Relaxed structures from a DFT study of these cases:
- Al on Ti's site in RuTi (Pm-3m)
- dissolved Al in RuTi (Pm-3m)
- Al on Ru's site in RuTi (Pm-3m)
- Al migration by the vacancy mechanism in RuTi (Pm-3m)

They can include metastable forms and reference structures, such as a clean host or a free molecule. Learned potentials proposed many of the starting structures, and made any amorphous part.

The perfect supercell (54 Ru and 54 Ti atoms), relaxed in r2SCAN:
108
Lattice="9.1986 0 9.1986 0 9.1986 9.1986 0 -9.1986 9.1986" pbc="T T T"
Ru 3.06 -0.001 3.067
Ti 1.527 -1.534 4.6
Ti 1.527 1.532 4.6
Ru 3.06 -3.067 6.133
Ru 3.06 -0.001 6.133
Ru 6.127 -0.001 6.133
Ru 3.06 3.065 6.133
Ti 1.527 -4.6 7.666
Ti 1.527 -1.534 7.666
Ti 4.593 -1.534 7.666
Ti 1.527 1.532 7.666
Ti 4.593 1.532 7.666
Ti 1.527 4.598 7.666
Ru 3.06 -6.133 9.199
Ru 3.06 -3.067 9.199
Ru 6.127 -3.067 9.199
Ru 3.06 -0.001 9.199
Ru 6.127 -0.001 9.199
Ru 9.193 -0.001 9.199
Ru 3.06 3.065 9.199
Ru 6.127 3.065 9.199
Ru 3.06 6.131 9.199
Ti 1.527 -7.666 10.732
Ti 1.527 -4.6 10.732
Ti 4.593 -4.6 10.732
Ti 1.527 -1.534 10.732
Ti 4.593 -1.534 10.732
Ti 7.66 -1.534 10.732
Ti 1.527 1.532 10.732
Ti 4.593 1.532 10.732
Ti 7.66 1.532 10.732
Ti 1.527 4.598 10.732
Ti 4.593 4.598 10.732
Ti 1.527 7.664 10.732
Ru 3.06 -6.133 12.265
Ru 6.127 -6.133 12.265
Ru 3.06 -3.067 12.265
Ru 6.127 -3.067 12.265
Ru 9.193 -3.067 12.265
Ru 3.06 -0.001 12.265
Ru 6.127 -0.001 12.265
Ru 9.193 -0.001 12.265
Ru 3.06 3.065 12.265
Ru 6.127 3.065 12.265
Ru 9.193 3.065 12.265
Ru 3.06 6.131 12.265
Ru 6.127 6.131 12.265
Ti 4.593 -7.666 13.798
Ti 1.527 -4.6 13.798
Ti 4.593 -4.6 13.798
Ti 7.66 -4.6 13.798
Ti 1.527 -1.534 13.798
Ti 4.593 -1.534 13.798
Ti 7.66 -1.534 13.798
Ti 1.527 1.532 13.798
Ti 4.593 1.532 13.798
Ti 7.66 1.532 13.798
Ti 1.527 4.598 13.798
Ti 4.593 4.598 13.798
Ti 7.66 4.598 13.798
Ti 4.593 7.665 13.798
Ru 6.127 -6.133 15.331
Ru 9.193 -6.133 15.331
Ru 3.06 -3.067 15.331
Ru 6.127 -3.067 15.331
Ru 9.193 -3.067 15.331
Ru 3.06 -0.001 15.331
Ru 6.127 -0.001 15.331
Ru 9.193 -0.001 15.331
Ru 3.06 3.065 15.331
Ru 6.127 3.065 15.331
Ru 9.193 3.065 15.331
Ru 6.127 6.131 15.331
Ru 9.193 6.131 15.331
Ti 7.66 -7.666 16.864
Ti 4.593 -4.6 16.864
Ti 7.66 -4.6 16.864
Ti 1.527 -1.534 16.864
Ti 4.593 -1.534 16.864
Ti 7.66 -1.534 16.864
Ti 1.527 1.532 16.864
Ti 4.593 1.532 16.864
Ti 7.66 1.532 16.864
Ti 4.593 4.598 16.864
Ti 7.66 4.598 16.864
Ti 7.66 7.664 16.864
Ru 9.193 -6.133 18.397
Ru 6.127 -3.067 18.398
Ru 9.193 -3.067 18.397
Ru 3.06 -0.001 18.398
Ru 6.127 -0.001 18.398
Ru 9.193 -0.001 18.397
Ru 6.127 3.065 18.398
Ru 9.193 3.065 18.398
Ru 9.193 6.131 18.397
Ti 7.66 -4.6 19.931
Ti 4.593 -1.534 19.93
Ti 7.66 -1.534 19.93
Ti 4.593 1.532 19.931
Ti 7.66 1.532 19.93
Ti 7.66 4.598 19.931
Ru 9.193 -3.067 21.464
Ru 6.127 -0.001 21.464
Ru 9.193 -0.001 21.464
Ru 9.193 3.065 21.464
Ti 7.66 -1.534 22.997
Ti 7.66 1.532 22.997
Ru 9.193 -0.001 24.53
